Relaxed surfaces of TaS2 (P63/mmc)

Miller indices refer to the conventional cell with roughly a = 3.3 Å, c = 23.4 Å. A slab's termination, or an adsorbate's site, needn't be the most stable one. Unless it was free, the lattice is the bulk crystal's, which may come from another functional.

A (0001) slab (32 S and 16 Ta atoms), relaxed in RPBE with the first 28 atoms held:
48
Lattice="3.3432 0 0 0 11.5896 0 0 0 35.9853" pbc="T T F"
S 0 1.922 10.563
S 1.672 4.832 10.589
S 0 7.717 10.563
S 1.672 10.627 10.589
S 1.672 0.966 13.464
S 0 3.862 13.465
S 1.672 6.761 13.464
S 0 9.657 13.465
Ta 0 0.001 15.009
Ta 1.672 2.897 15.01
Ta 0 5.795 15.009
Ta 1.672 8.692 15.01
S 0 1.931 16.555
S 1.672 4.83 16.554
S 0 7.726 16.555
S 1.672 10.625 16.554
S 0 3.86 19.43
S 0 9.655 19.43
S 1.672 0.976 19.455
S 1.672 6.77 19.455
Ta 1.672 2.927 21
Ta 0 5.773 21
Ta 1.672 8.722 21
Ta 0 11.568 21
S 1.672 0.976 22.544
S 1.672 6.77 22.544
S 0 3.86 22.569
S 0 9.655 22.569
S 0 1.925 7.439
S 1.672 4.831 7.422
S 0 7.719 7.439
S 1.672 10.626 7.422
Ta 1.672 2.913 9.001
Ta 0 5.774 9.003
Ta 1.672 8.708 9.001
Ta 0 11.569 9.003
S 0 1.933 27.258
S 1.672 4.83 27.258
S 0 7.728 27.258
S 1.672 10.625 27.258
Ta 0 0.001 28.815
Ta 1.672 2.898 28.816
Ta 0 5.796 28.815
Ta 1.672 8.693 28.816
S 1.672 0.966 30.376
S 0 3.864 30.376
S 1.672 6.761 30.376
S 0 9.659 30.376

A (0001) slab (32 S and 16 Ta atoms), relaxed in RPBE with the first 36 atoms held:
48
Lattice="3.3432 0 0 0 11.5896 0 0 0 35.9853" pbc="T T F"
S 1.672 0.966 4.36
S 0 3.864 4.36
S 1.672 6.761 4.36
S 0 9.659 4.36
Ta 0 0.001 5.92
Ta 1.672 2.898 5.92
Ta 0 5.796 5.92
Ta 1.672 8.693 5.92
S 0 1.933 7.478
S 1.672 4.83 7.478
S 0 7.728 7.478
S 1.672 10.625 7.478
S 1.672 0.976 12.192
S 0 3.86 12.166
S 1.672 6.77 12.192
S 0 9.655 12.166
Ta 1.672 2.927 13.736
Ta 0 5.773 13.736
Ta 1.672 8.722 13.736
Ta 0 11.568 13.736
S 1.672 0.976 15.28
S 0 3.86 15.305
S 1.672 6.77 15.28
S 0 9.655 15.305
S 0 1.931 18.18
S 1.672 4.83 18.181
S 0 7.726 18.18
S 1.672 10.625 18.181
Ta 0 0.001 19.726
Ta 1.672 2.897 19.725
Ta 0 5.795 19.726
Ta 1.672 8.692 19.725
S 1.672 0.966 21.272
S 0 3.862 21.271
S 1.672 6.761 21.272
S 0 9.657 21.271
S 0 1.932 25.992
S 1.672 4.826 25.998
S 0 7.727 25.992
S 1.672 10.621 25.998
Ta 0 0.006 27.57
Ta 1.672 2.889 27.569
Ta 0 5.801 27.57
Ta 1.672 8.684 27.569
S 0 1.932 29.144
S 1.672 4.826 29.138
S 0 7.727 29.144
S 1.672 10.621 29.138

A (0001) slab with N added as an adsorbate (1 N, 64 S and 32 Ta atoms), relaxed in RPBE with the first 72 atoms held:
97
Lattice="6.6863 0 0 0 11.5896 0 0 0 35.9853" pbc="T T F"
S 1.672 0.966 4.36
S 5.015 0.966 4.36
S 0 3.864 4.36
S 3.343 3.864 4.36
S 1.672 6.761 4.36
S 5.015 6.761 4.36
S 0 9.659 4.36
S 3.343 9.659 4.36
Ta 0 0.001 5.92
Ta 3.343 0.001 5.92
Ta 1.672 2.898 5.92
Ta 5.015 2.898 5.92
Ta 0 5.796 5.92
Ta 3.343 5.796 5.92
Ta 1.672 8.693 5.92
Ta 5.015 8.693 5.92
S 0 1.933 7.478
S 3.343 1.933 7.478
S 1.672 4.83 7.478
S 5.015 4.83 7.478
S 0 7.728 7.478
S 3.343 7.728 7.478
S 1.672 10.625 7.478
S 5.015 10.625 7.478
S 1.672 0.976 12.192
S 5.015 0.976 12.192
S 0 3.86 12.166
S 3.343 3.86 12.166
S 1.672 6.77 12.192
S 5.015 6.77 12.192
S 0 9.655 12.166
S 3.343 9.655 12.166
Ta 1.672 2.927 13.736
Ta 5.015 2.927 13.736
Ta 0 5.773 13.736
Ta 3.343 5.773 13.736
Ta 1.672 8.722 13.736
Ta 5.015 8.722 13.736
Ta 0 11.568 13.736
Ta 3.343 11.568 13.736
S 1.672 0.976 15.28
S 5.015 0.976 15.28
S 0 3.86 15.305
S 3.343 3.86 15.305
S 1.672 6.77 15.28
S 5.015 6.77 15.28
S 0 9.655 15.305
S 3.343 9.655 15.305
S 0 1.931 18.18
S 3.343 1.931 18.18
S 1.672 4.83 18.181
S 5.015 4.83 18.181
S 0 7.726 18.18
S 3.343 7.726 18.18
S 1.672 10.625 18.181
S 5.015 10.625 18.181
Ta 0 0.001 19.726
Ta 3.343 0.001 19.726
Ta 1.672 2.897 19.725
Ta 5.015 2.897 19.725
Ta 0 5.795 19.726
Ta 3.343 5.795 19.726
Ta 1.672 8.692 19.725
Ta 5.015 8.692 19.725
S 1.672 0.966 21.272
S 5.015 0.966 21.272
S 0 3.862 21.271
S 3.343 3.862 21.271
S 1.672 6.761 21.272
S 5.015 6.761 21.272
S 0 9.657 21.271
S 3.343 9.657 21.271
S 6.665 1.942 25.94
S 3.31 1.977 25.913
S 1.655 4.842 25.974
S 5.005 4.861 25.964
S 3.372 7.741 26.019
S 6.669 7.733 26.01
S 1.685 10.622 25.951
S 5.014 10.632 25.974
Ta 0.008 0.029 27.499
Ta 3.333 0.103 27.503
Ta 1.641 2.88 27.534
Ta 4.978 2.909 27.513
Ta 6.685 5.738 27.571
Ta 3.332 5.777 27.558
Ta 1.661 8.719 27.561
Ta 5.068 8.74 27.588
S 3.308 1.979 29.107
S 1.661 4.815 29.135
S 4.993 4.823 29.129
S 0.015 7.716 29.14
S 3.367 7.718 29.119
S 1.825 10.59 29.089
S 6.559 1.975 29.197
S 4.967 10.791 29.225
N 6.465 0.166 29.623

A (0001) slab with N added as an adsorbate (1 N, 64 S and 32 Ta atoms), relaxed in RPBE with the first 72 atoms held:
97
Lattice="6.6863 0 0 0 11.5896 0 0 0 35.9853" pbc="T T F"
S 1.672 0.966 4.36
S 5.015 0.966 4.36
S 0 3.864 4.36
S 3.343 3.864 4.36
S 1.672 6.761 4.36
S 5.015 6.761 4.36
S 0 9.659 4.36
S 3.343 9.659 4.36
Ta 0 0.001 5.92
Ta 3.343 0.001 5.92
Ta 1.672 2.898 5.92
Ta 5.015 2.898 5.92
Ta 0 5.796 5.92
Ta 3.343 5.796 5.92
Ta 1.672 8.693 5.92
Ta 5.015 8.693 5.92
S 0 1.933 7.478
S 3.343 1.933 7.478
S 1.672 4.83 7.478
S 5.015 4.83 7.478
S 0 7.728 7.478
S 3.343 7.728 7.478
S 1.672 10.625 7.478
S 5.015 10.625 7.478
S 1.672 0.976 12.192
S 5.015 0.976 12.192
S 0 3.86 12.166
S 3.343 3.86 12.166
S 1.672 6.77 12.192
S 5.015 6.77 12.192
S 0 9.655 12.166
S 3.343 9.655 12.166
Ta 1.672 2.927 13.736
Ta 5.015 2.927 13.736
Ta 0 5.773 13.736
Ta 3.343 5.773 13.736
Ta 1.672 8.722 13.736
Ta 5.015 8.722 13.736
Ta 0 11.568 13.736
Ta 3.343 11.568 13.736
S 1.672 0.976 15.28
S 5.015 0.976 15.28
S 0 3.86 15.305
S 3.343 3.86 15.305
S 1.672 6.77 15.28
S 5.015 6.77 15.28
S 0 9.655 15.305
S 3.343 9.655 15.305
S 0 1.931 18.18
S 3.343 1.931 18.18
S 1.672 4.83 18.181
S 5.015 4.83 18.181
S 0 7.726 18.18
S 3.343 7.726 18.18
S 1.672 10.625 18.181
S 5.015 10.625 18.181
Ta 0 0.001 19.726
Ta 3.343 0.001 19.726
Ta 1.672 2.897 19.725
Ta 5.015 2.897 19.725
Ta 0 5.795 19.726
Ta 3.343 5.795 19.726
Ta 1.672 8.692 19.725
Ta 5.015 8.692 19.725
S 1.672 0.966 21.272
S 5.015 0.966 21.272
S 0 3.862 21.271
S 3.343 3.862 21.271
S 1.672 6.761 21.272
S 5.015 6.761 21.272
S 0 9.657 21.271
S 3.343 9.657 21.271
S 1.672 4.847 25.924
S 0.003 1.914 25.973
S 3.34 1.914 25.973
S 5.015 4.839 25.961
S 3.349 7.736 25.977
S 6.68 7.736 25.977
S 1.672 10.622 26.048
S 5.015 10.626 26.03
Ta 5.015 2.915 27.508
Ta 1.672 2.967 27.522
Ta 0.02 5.785 27.53
Ta 3.323 5.785 27.53
Ta 3.373 0.03 27.601
Ta 6.656 0.03 27.601
Ta 1.672 8.64 27.573
Ta 5.015 8.621 27.582
S 0.102 1.959 29.148
S 3.241 1.959 29.148
S 1.672 4.847 29.118
S 3.344 7.697 29.147
S 6.685 7.697 29.147
S 1.672 10.588 29.135
S 5.015 4.858 29.241
S 5.015 10.594 29.159
N 5.015 3.104 29.623

A (0001) slab with N added as an adsorbate (1 N, 64 S and 32 Ta atoms), relaxed in RPBE with the first 72 atoms held:
97
Lattice="6.6863 0 0 0 11.5896 0 0 0 35.9853" pbc="T T F"
S 1.672 0.966 4.36
S 5.015 0.966 4.36
S 0 3.864 4.36
S 3.343 3.864 4.36
S 1.672 6.761 4.36
S 5.015 6.761 4.36
S 0 9.659 4.36
S 3.343 9.659 4.36
Ta 0 0.001 5.92
Ta 3.343 0.001 5.92
Ta 1.672 2.898 5.92
Ta 5.015 2.898 5.92
Ta 0 5.796 5.92
Ta 3.343 5.796 5.92
Ta 1.672 8.693 5.92
Ta 5.015 8.693 5.92
S 0 1.933 7.478
S 3.343 1.933 7.478
S 1.672 4.83 7.478
S 5.015 4.83 7.478
S 0 7.728 7.478
S 3.343 7.728 7.478
S 1.672 10.625 7.478
S 5.015 10.625 7.478
S 1.672 0.976 12.192
S 5.015 0.976 12.192
S 0 3.86 12.166
S 3.343 3.86 12.166
S 1.672 6.77 12.192
S 5.015 6.77 12.192
S 0 9.655 12.166
S 3.343 9.655 12.166
Ta 1.672 2.927 13.736
Ta 5.015 2.927 13.736
Ta 0 5.773 13.736
Ta 3.343 5.773 13.736
Ta 1.672 8.722 13.736
Ta 5.015 8.722 13.736
Ta 0 11.568 13.736
Ta 3.343 11.568 13.736
S 1.672 0.976 15.28
S 5.015 0.976 15.28
S 0 3.86 15.305
S 3.343 3.86 15.305
S 1.672 6.77 15.28
S 5.015 6.77 15.28
S 0 9.655 15.305
S 3.343 9.655 15.305
S 0 1.931 18.18
S 3.343 1.931 18.18
S 1.672 4.83 18.181
S 5.015 4.83 18.181
S 0 7.726 18.18
S 3.343 7.726 18.18
S 1.672 10.625 18.181
S 5.015 10.625 18.181
Ta 0 0.001 19.726
Ta 3.343 0.001 19.726
Ta 1.672 2.897 19.725
Ta 5.015 2.897 19.725
Ta 0 5.795 19.726
Ta 3.343 5.795 19.726
Ta 1.672 8.692 19.725
Ta 5.015 8.692 19.725
S 1.672 0.966 21.272
S 5.015 0.966 21.272
S 0 3.862 21.271
S 3.343 3.862 21.271
S 1.672 6.761 21.272
S 5.015 6.761 21.272
S 0 9.657 21.271
S 3.343 9.657 21.271
S 1.672 4.94 26.024
S 5.015 4.844 26.141
S 3.421 1.831 26.305
S 6.609 1.831 26.305
S 3.385 7.82 26.269
S 6.644 7.82 26.269
S 1.672 10.621 26.561
S 5.015 10.752 26.639
Ta 1.672 2.855 27.56
Ta 0.064 5.765 27.704
Ta 3.279 5.765 27.704
Ta 5.015 3.026 27.786
Ta 1.672 8.551 27.912
Ta 5.015 8.64 27.934
Ta 0.106 0.05 28.261
Ta 3.237 0.05 28.261
N 1.672 1.349 28.761
S 1.672 4.712 29.253
S 5.015 4.912 29.294
S 3.358 7.578 29.426
S 6.671 7.578 29.426
S 1.672 10.278 29.667
S 5.015 10.482 29.659
S 3.957 1.936 29.829
S 6.073 1.936 29.829

A (0001) slab (64 S and 32 Ta atoms), relaxed in RPBE with the first 72 atoms held:
96
Lattice="6.6863 0 0 0 11.5896 0 0 0 35.9853" pbc="T T F"
S 1.672 0.966 4.36
S 5.015 0.966 4.36
S 0 3.864 4.36
S 3.343 3.864 4.36
S 1.672 6.761 4.36
S 5.015 6.761 4.36
S 0 9.659 4.36
S 3.343 9.659 4.36
Ta 0 0.001 5.92
Ta 3.343 0.001 5.92
Ta 1.672 2.898 5.92
Ta 5.015 2.898 5.92
Ta 0 5.796 5.92
Ta 3.343 5.796 5.92
Ta 1.672 8.693 5.92
Ta 5.015 8.693 5.92
S 0 1.933 7.478
S 3.343 1.933 7.478
S 1.672 4.83 7.478
S 5.015 4.83 7.478
S 0 7.728 7.478
S 3.343 7.728 7.478
S 1.672 10.625 7.478
S 5.015 10.625 7.478
S 1.672 0.976 12.192
S 5.015 0.976 12.192
S 0 3.86 12.166
S 3.343 3.86 12.166
S 1.672 6.77 12.192
S 5.015 6.77 12.192
S 0 9.655 12.166
S 3.343 9.655 12.166
Ta 1.672 2.927 13.736
Ta 5.015 2.927 13.736
Ta 0 5.773 13.736
Ta 3.343 5.773 13.736
Ta 1.672 8.722 13.736
Ta 5.015 8.722 13.736
Ta 0 11.568 13.736
Ta 3.343 11.568 13.736
S 1.672 0.976 15.28
S 5.015 0.976 15.28
S 0 3.86 15.305
S 3.343 3.86 15.305
S 1.672 6.77 15.28
S 5.015 6.77 15.28
S 0 9.655 15.305
S 3.343 9.655 15.305
S 0 1.931 18.18
S 3.343 1.931 18.18
S 1.672 4.83 18.181
S 5.015 4.83 18.181
S 0 7.726 18.18
S 3.343 7.726 18.18
S 1.672 10.625 18.181
S 5.015 10.625 18.181
Ta 0 0.001 19.726
Ta 3.343 0.001 19.726
Ta 1.672 2.897 19.725
Ta 5.015 2.897 19.725
Ta 0 5.795 19.726
Ta 3.343 5.795 19.726
Ta 1.672 8.692 19.725
Ta 5.015 8.692 19.725
S 1.672 0.966 21.272
S 5.015 0.966 21.272
S 0 3.862 21.271
S 3.343 3.862 21.271
S 1.672 6.761 21.272
S 5.015 6.761 21.272
S 0 9.657 21.271
S 3.343 9.657 21.271
S 3.337 1.949 25.972
S 6.68 1.952 25.977
S 1.664 4.847 25.98
S 5.009 4.846 25.979
S 3.337 7.744 25.981
S 6.68 7.743 25.976
S 1.666 10.64 25.981
S 5.008 10.64 25.981
Ta 3.336 0.028 27.551
Ta 6.68 0.026 27.552
Ta 1.671 2.914 27.551
Ta 5.005 2.914 27.551
Ta 3.337 5.814 27.554
Ta 6.679 5.818 27.554
Ta 1.66 8.71 27.554
Ta 5.013 8.709 27.553
S 3.337 1.95 29.127
S 6.68 1.952 29.123
S 1.664 4.845 29.123
S 5.01 4.844 29.123
S 3.337 7.745 29.123
S 6.68 7.744 29.128
S 1.666 10.641 29.121
S 5.007 10.641 29.12

A (0001) slab (32 S and 16 Ta atoms), relaxed in r2SCAN with the first 24 atoms held:
48
Lattice="3.3432 0 0 0 11.5896 0 0 0 35.9409" pbc="T T F"
S 0 1.925 13.421
S 1.672 4.823 13.418
S 0 7.72 13.421
S 1.672 10.618 13.418
Ta 1.672 2.904 14.965
Ta 0 5.784 14.965
Ta 1.672 8.699 14.965
Ta 0 11.578 14.965
S 0 1.925 16.508
S 1.672 4.823 16.511
S 0 7.72 16.508
S 1.672 10.618 16.511
S 1.672 0.965 19.43
S 0 3.862 19.431
S 1.672 6.76 19.43
S 0 9.657 19.431
Ta 0 0 20.954
Ta 1.672 2.897 20.955
Ta 0 5.795 20.954
Ta 1.672 8.692 20.955
S 0 1.932 22.479
S 1.672 4.83 22.479
S 0 7.727 22.479
S 1.672 10.625 22.479
S 0 1.916 7.208
S 1.672 4.814 7.208
S 0 7.711 7.208
S 1.672 10.609 7.208
Ta 1.672 2.882 8.741
Ta 0 5.78 8.741
Ta 1.672 8.677 8.741
Ta 0 11.575 8.741
S 1.672 0.951 10.265
S 0 3.849 10.265
S 1.672 6.746 10.265
S 0 9.643 10.265
S 1.672 0.981 25.65
S 1.672 6.776 25.65
S 0 3.881 25.657
S 0 9.675 25.657
Ta 0 0.012 27.206
Ta 1.672 2.904 27.206
Ta 0 5.807 27.206
Ta 1.672 8.699 27.206
S 1.672 0.982 28.76
S 0 3.882 28.752
S 1.672 6.776 28.76
S 0 9.676 28.752

A (0001) slab (32 S and 16 Ta atoms), relaxed in r2SCAN with the first 24 atoms held:
48
Lattice="3.3432 0 0 0 11.5896 0 0 0 35.9409" pbc="T T F"
S 0 1.916 5.958
S 1.672 4.814 5.958
S 0 7.711 5.958
S 1.672 10.609 5.958
Ta 1.672 2.882 7.491
Ta 0 5.78 7.491
Ta 1.672 8.677 7.491
Ta 0 11.575 7.491
S 1.672 0.951 9.015
S 0 3.849 9.015
S 1.672 6.746 9.015
S 0 9.643 9.015
S 0 1.925 12.171
S 1.672 4.823 12.168
S 0 7.72 12.171
S 1.672 10.618 12.168
Ta 1.672 2.904 13.715
Ta 0 5.784 13.715
Ta 1.672 8.699 13.715
Ta 0 11.578 13.715
S 0 1.925 15.258
S 1.672 4.823 15.261
S 0 7.72 15.258
S 1.672 10.618 15.261
S 1.672 0.968 18.412
S 0 3.865 18.412
S 1.672 6.763 18.412
S 0 9.66 18.412
Ta 0 0.002 19.94
Ta 1.672 2.899 19.94
Ta 0 5.796 19.94
Ta 1.672 8.694 19.94
S 0 1.933 21.468
S 1.672 4.83 21.468
S 0 7.727 21.468
S 1.672 10.625 21.468
S 1.672 0.97 24.629
S 0 3.869 24.636
S 1.672 6.764 24.629
S 0 9.663 24.636
Ta 0 0 26.185
Ta 1.672 2.892 26.185
Ta 0 5.795 26.185
Ta 1.672 8.687 26.185
S 1.672 0.969 27.739
S 0 3.869 27.731
S 1.672 6.764 27.739
S 0 9.664 27.731

A (0001) slab with H added as an adsorbate (1 H, 64 S and 32 Ta atoms, net moment 0.2 μB), relaxed in r2SCAN with the first 48 atoms held:
97
Lattice="6.6863 0 0 0 11.5896 0 0 0 35.9409" pbc="T T F"
S 0 1.916 5.958
S 3.343 1.916 5.958
S 1.672 4.814 5.958
S 5.015 4.814 5.958
S 0 7.711 5.958
S 3.343 7.711 5.958
S 1.672 10.609 5.958
S 5.015 10.609 5.958
Ta 1.672 2.882 7.491
Ta 5.015 2.882 7.491
Ta 0 5.78 7.491
Ta 3.343 5.78 7.491
Ta 1.672 8.677 7.491
Ta 5.015 8.677 7.491
Ta 0 11.575 7.491
Ta 3.343 11.575 7.491
S 1.672 0.951 9.015
S 5.015 0.951 9.015
S 0 3.849 9.015
S 3.343 3.849 9.015
S 1.672 6.746 9.015
S 5.015 6.746 9.015
S 0 9.643 9.015
S 3.343 9.643 9.015
S 0 1.925 12.171
S 3.343 1.925 12.171
S 1.672 4.823 12.168
S 5.015 4.823 12.168
S 0 7.72 12.171
S 3.343 7.72 12.171
S 1.672 10.618 12.168
S 5.015 10.618 12.168
Ta 1.672 2.904 13.715
Ta 5.015 2.904 13.715
Ta 0 5.784 13.715
Ta 3.343 5.784 13.715
Ta 1.672 8.699 13.715
Ta 5.015 8.699 13.715
Ta 0 11.578 13.715
Ta 3.343 11.578 13.715
S 0 1.925 15.258
S 3.343 1.925 15.258
S 1.672 4.823 15.261
S 5.015 4.823 15.261
S 0 7.72 15.258
S 3.343 7.72 15.258
S 1.672 10.618 15.261
S 5.015 10.618 15.261
S 0.041 3.876 18.418
S 3.385 3.875 18.416
S 1.713 6.725 18.36
S 5.057 6.725 18.36
S 0.042 9.595 18.439
S 3.386 9.595 18.438
S 1.715 0.939 18.526
S 5.056 0.939 18.526
Ta 1.713 3.022 19.966
Ta 5.056 3.022 19.967
Ta 0.042 5.903 19.953
Ta 3.385 5.9 19.951
Ta 1.714 8.54 19.975
Ta 5.058 8.539 19.975
Ta 0.043 11.43 19.96
Ta 3.387 11.426 19.963
S 0.042 1.918 21.403
S 3.385 1.918 21.403
S 1.714 4.852 21.492
S 5.057 4.852 21.492
S 1.713 10.568 21.511
S 5.059 10.568 21.511
S 0.043 7.722 21.569
S 3.386 7.719 21.566
S 1.765 0.947 24.643
S 5.067 0.947 24.643
S 0.072 3.852 24.645
S 3.416 9.644 24.64
S 3.415 3.836 24.694
S 1.733 6.712 24.652
S 5.097 6.713 24.652
S 0.073 9.629 24.815
Ta 0.073 0.109 26.202
Ta 1.695 2.856 26.209
Ta 5.137 2.856 26.209
Ta 0.072 5.762 26.212
Ta 3.416 5.813 26.217
Ta 1.866 8.589 26.213
Ta 4.966 8.589 26.213
Ta 3.416 11.561 26.201
S 0.073 9.632 27.634
S 3.416 3.833 27.725
S 1.766 0.945 27.772
S 5.066 0.944 27.772
S 0.072 3.852 27.774
S 1.734 6.713 27.785
S 5.097 6.713 27.785
S 3.416 9.647 27.794
H 0.074 9.635 28.987

A (0001) slab with H added as an adsorbate (1 H, 64 S and 32 Ta atoms, net moment 1 μB), relaxed in r2SCAN with the first 48 atoms held:
97
Lattice="6.6863 0 0 0 11.5896 0 0 0 35.9409" pbc="T T F"
S 0 1.916 5.958
S 3.343 1.916 5.958
S 1.672 4.814 5.958
S 5.015 4.814 5.958
S 0 7.711 5.958
S 3.343 7.711 5.958
S 1.672 10.609 5.958
S 5.015 10.609 5.958
Ta 1.672 2.882 7.491
Ta 5.015 2.882 7.491
Ta 0 5.78 7.491
Ta 3.343 5.78 7.491
Ta 1.672 8.677 7.491
Ta 5.015 8.677 7.491
Ta 0 11.575 7.491
Ta 3.343 11.575 7.491
S 1.672 0.951 9.015
S 5.015 0.951 9.015
S 0 3.849 9.015
S 3.343 3.849 9.015
S 1.672 6.746 9.015
S 5.015 6.746 9.015
S 0 9.643 9.015
S 3.343 9.643 9.015
S 0 1.925 12.171
S 3.343 1.925 12.171
S 1.672 4.823 12.168
S 5.015 4.823 12.168
S 0 7.72 12.171
S 3.343 7.72 12.171
S 1.672 10.618 12.168
S 5.015 10.618 12.168
Ta 1.672 2.904 13.715
Ta 5.015 2.904 13.715
Ta 0 5.784 13.715
Ta 3.343 5.784 13.715
Ta 1.672 8.699 13.715
Ta 5.015 8.699 13.715
Ta 0 11.578 13.715
Ta 3.343 11.578 13.715
S 0 1.925 15.258
S 3.343 1.925 15.258
S 1.672 4.823 15.261
S 5.015 4.823 15.261
S 0 7.72 15.258
S 3.343 7.72 15.258
S 1.672 10.618 15.261
S 5.015 10.618 15.261
S 1.672 0.964 18.411
S 5.015 0.964 18.411
S 0 3.861 18.409
S 3.343 3.861 18.409
S 1.672 6.757 18.411
S 5.015 6.757 18.411
S 0 9.655 18.412
S 3.343 9.654 18.413
Ta 1.671 2.895 19.938
Ta 5.015 2.895 19.938
Ta 0 5.789 19.94
Ta 3.343 5.788 19.939
Ta 1.671 8.683 19.94
Ta 5.016 8.683 19.94
Ta 0 11.585 19.939
Ta 3.343 11.585 19.938
S 0 1.924 21.467
S 3.343 1.924 21.465
S 1.672 4.821 21.468
S 5.014 4.821 21.468
S 0 7.717 21.47
S 3.343 7.717 21.468
S 1.672 10.615 21.465
S 5.014 10.615 21.465
S 1.701 0.934 24.61
S 4.985 0.934 24.61
S 3.343 3.844 24.65
S 0 3.897 24.626
S 1.675 6.754 24.635
S 5.012 6.754 24.635
S 3.343 9.642 24.643
S 0 9.664 24.647
Ta 0 0.024 26.19
H 0 1.919 26.189
Ta 1.651 2.857 26.191
Ta 5.036 2.857 26.191
Ta 0 5.805 26.19
Ta 3.343 5.775 26.19
Ta 1.672 8.678 26.19
Ta 5.015 8.678 26.19
Ta 3.343 11.576 26.19
S 3.343 3.845 27.729
S 1.675 6.755 27.743
S 5.012 6.755 27.743
S 3.343 9.643 27.735
S 0 9.666 27.73
S 1.702 0.934 27.769
S 4.985 0.934 27.769
S 0 3.899 27.753

A (0001) slab (64 S and 32 Ta atoms), relaxed in r2SCAN with the first 48 atoms held:
96
Lattice="6.6863 0 0 0 11.5896 0 0 0 35.9409" pbc="T T F"
S 0 1.916 5.958
S 3.343 1.916 5.958
S 1.672 4.814 5.958
S 5.015 4.814 5.958
S 0 7.711 5.958
S 3.343 7.711 5.958
S 1.672 10.609 5.958
S 5.015 10.609 5.958
Ta 1.672 2.882 7.491
Ta 5.015 2.882 7.491
Ta 0 5.78 7.491
Ta 3.343 5.78 7.491
Ta 1.672 8.677 7.491
Ta 5.015 8.677 7.491
Ta 0 11.575 7.491
Ta 3.343 11.575 7.491
S 1.672 0.951 9.015
S 5.015 0.951 9.015
S 0 3.849 9.015
S 3.343 3.849 9.015
S 1.672 6.746 9.015
S 5.015 6.746 9.015
S 0 9.643 9.015
S 3.343 9.643 9.015
S 0 1.925 12.171
S 3.343 1.925 12.171
S 1.672 4.823 12.168
S 5.015 4.823 12.168
S 0 7.72 12.171
S 3.343 7.72 12.171
S 1.672 10.618 12.168
S 5.015 10.618 12.168
Ta 1.672 2.904 13.715
Ta 5.015 2.904 13.715
Ta 0 5.784 13.715
Ta 3.343 5.784 13.715
Ta 1.672 8.699 13.715
Ta 5.015 8.699 13.715
Ta 0 11.578 13.715
Ta 3.343 11.578 13.715
S 0 1.925 15.258
S 3.343 1.925 15.258
S 1.672 4.823 15.261
S 5.015 4.823 15.261
S 0 7.72 15.258
S 3.343 7.72 15.258
S 1.672 10.618 15.261
S 5.015 10.618 15.261
S 3.287 3.975 18.426
S 6.629 3.975 18.427
S 1.615 6.823 18.364
S 4.958 6.823 18.364
S 3.287 9.693 18.438
S 6.629 9.693 18.438
S 1.614 1.04 18.527
S 4.958 1.041 18.527
Ta 1.614 3.124 19.978
Ta 4.957 3.123 19.977
Ta 3.287 6.006 19.958
Ta 6.629 6.006 19.958
Ta 1.614 8.642 19.978
Ta 4.957 8.642 19.979
Ta 3.284 11.526 19.959
Ta 6.628 11.524 19.958
S 3.286 2.018 21.409
S 6.629 2.017 21.408
S 1.614 4.955 21.498
S 4.958 4.955 21.499
S 1.614 10.671 21.509
S 4.957 10.671 21.509
S 3.286 7.824 21.572
S 6.629 7.824 21.572
S 1.588 1.076 24.671
S 4.932 1.076 24.671
S 3.261 3.978 24.674
S 6.604 3.977 24.677
S 1.589 6.873 24.68
S 4.932 6.873 24.68
S 3.26 9.767 24.687
S 6.604 9.768 24.684
Ta 3.26 0.109 26.229
Ta 6.603 0.106 26.229
Ta 1.591 3 26.225
Ta 4.929 3 26.225
Ta 3.26 5.899 26.232
Ta 6.603 5.901 26.232
Ta 1.586 8.796 26.237
Ta 4.934 8.797 26.237
S 1.588 1.08 27.781
S 4.932 1.08 27.781
S 3.26 3.975 27.775
S 6.603 3.973 27.771
S 1.589 6.872 27.787
S 4.932 6.872 27.787
S 3.26 9.775 27.78
S 6.603 9.775 27.783

A (0001) slab with Cl added as an adsorbate (1 Cl, 64 S and 32 Ta atoms, net moment 0.2 μB), relaxed in r2SCAN with the first 48 atoms held:
97
Lattice="6.6863 0 0 0 11.5896 0 0 0 35.9409" pbc="T T F"
S 1.672 0.982 5.931
S 5.015 0.982 5.931
S 0 3.882 5.939
S 3.343 3.882 5.939
S 1.672 6.776 5.931
S 5.015 6.776 5.931
S 0 9.676 5.939
S 3.343 9.676 5.939
Ta 0 0.012 7.485
Ta 3.343 0.012 7.485
Ta 1.672 2.904 7.485
Ta 5.015 2.904 7.485
Ta 0 5.807 7.485
Ta 3.343 5.807 7.485
Ta 1.672 8.699 7.485
Ta 5.015 8.699 7.485
S 1.672 0.981 9.041
S 5.015 0.981 9.041
S 0 3.881 9.034
S 3.343 3.881 9.034
S 1.672 6.776 9.041
S 5.015 6.776 9.041
S 0 9.675 9.034
S 3.343 9.675 9.034
S 0 1.932 12.212
S 3.343 1.932 12.212
S 1.672 4.83 12.212
S 5.015 4.83 12.212
S 0 7.727 12.212
S 3.343 7.727 12.212
S 1.672 10.625 12.212
S 5.015 10.625 12.212
Ta 0 0 13.737
Ta 3.343 0 13.737
Ta 1.672 2.897 13.736
Ta 5.015 2.897 13.736
Ta 0 5.795 13.737
Ta 3.343 5.795 13.737
Ta 1.672 8.692 13.736
Ta 5.015 8.692 13.736
S 1.672 0.965 15.261
S 5.015 0.965 15.261
S 0 3.862 15.26
S 3.343 3.862 15.26
S 1.672 6.76 15.261
S 5.015 6.76 15.261
S 0 9.657 15.26
S 3.343 9.657 15.26
S 0.003 1.929 18.416
S 3.346 1.929 18.415
S 1.675 4.821 18.419
S 5.018 4.821 18.419
S 0.003 7.717 18.41
S 3.346 7.718 18.41
S 1.675 10.618 18.411
S 5.018 10.618 18.412
Ta 0.003 0.001 19.963
Ta 3.346 0.002 19.963
Ta 1.675 2.897 19.97
Ta 5.018 2.898 19.97
Ta 0.003 5.789 19.966
Ta 3.346 5.789 19.966
Ta 1.675 8.693 19.96
Ta 5.018 8.693 19.96
S 0.003 1.924 21.521
S 3.347 1.924 21.521
S 1.675 4.824 21.518
S 5.018 4.824 21.518
S 0.003 7.722 21.511
S 3.346 7.722 21.511
S 1.675 10.616 21.505
S 5.018 10.617 21.507
S 0.003 9.652 24.623
S 3.348 9.653 24.623
S 1.675 0.919 24.689
S 5.019 0.917 24.747
S 1.676 6.814 24.704
S 5.019 6.819 24.702
S 0.011 3.863 24.798
S 3.34 3.864 24.798
Ta 1.676 2.712 26.242
Ta 5.018 2.798 26.204
Ta 3.354 5.953 26.243
Ta 6.683 5.953 26.243
Ta 1.676 8.842 26.242
Ta 5.018 8.855 26.234
Ta 0.034 11.439 26.283
Ta 3.318 11.439 26.283
S 1.676 4.837 27.662
S 5.019 4.845 27.687
S 3.359 1.908 27.784
S 6.679 1.908 27.783
S 0.002 7.775 27.773
S 3.349 7.775 27.774
S 1.676 10.642 27.828
S 5.019 10.651 27.885
Cl 1.674 10.591 30.057
